Relaxed crystal structures

LiSrCoO3 (P4/mmm), relaxed in r2SCAN+U:
{"group": "P4/mmm", "cell": {"a": 3.743, "c": 10.22}, "sites": [["Li", "1a", 0, 0, 0], ["Li", "1b", 0, 0, 0.5], ["Sr", "2g", 0, 0, 0.2647], ["Co", "1c", 0.5, 0.5, 0], ["Co", "1d", 0.5, 0.5, 0.5], ["O", "2e", 0, 0.5, 0.5], ["O", "2f", 0, 0.5, 0], ["O", "2h", 0.5, 0.5, 0.2922]]}

Sr2Co3O8 (P-1), relaxed in r2SCAN+U:
{"group": "P-1", "cell": {"a": 4.981, "b": 5.789, "c": 6.341, "alpha": 115.2, "beta": 106.97, "gamma": 90.51}, "sites": [["Sr", "2i", 0.1788, 0.7202, 0.4477], ["Co", "1a", 0, 0, 0], ["Co", "2i", 0.4961, 0.2542, 1], ["O", "2i", 0.1101, 0.6929, 0.8268], ["O", "2i", 0.1256, 0.1281, 0.8154], ["O", "2i", 0.3982, 0.0814, 0.1831], ["O", "2i", 0.4772, 0.5819, 0.1985]]}

SrCo(BO3)2 (R-3), relaxed in r2SCAN+U:
{"group": "R-3", "cell": {"a": 4.747, "c": 16.466}, "sites": [["Sr", "3a", 0, 0, 0], ["Co", "3b", 0, 0, 0.5], ["B", "6c", 0, 0, 0.2263], ["O", "18f", 0.2597, 0.9484, 0.2325]]}

SrCoSiO5 (P-1), relaxed in r2SCAN+U:
{"group": "P-1", "cell": {"a": 5.388, "b": 5.656, "c": 6.784, "alpha": 101.36, "beta": 105.31, "gamma": 105.99}, "sites": [["Sr", "2i", 0.3155, 0.6415, 0.2829], ["Co", "1a", 0, 0, 0], ["Co", "1b", 0, 0, 0.5], ["Si", "2i", 0.3285, 0.7177, 0.7742], ["O", "2i", 0.0972, 0.9762, 0.2727], ["O", "2i", 0.1294, 0.724, 0.9199], ["O", "2i", 0.2371, 0.4337, 0.6097], ["O", "2i", 0.3203, 0.9281, 0.6394], ["O", "2i", 0.3573, 0.2336, 0.0718]]}
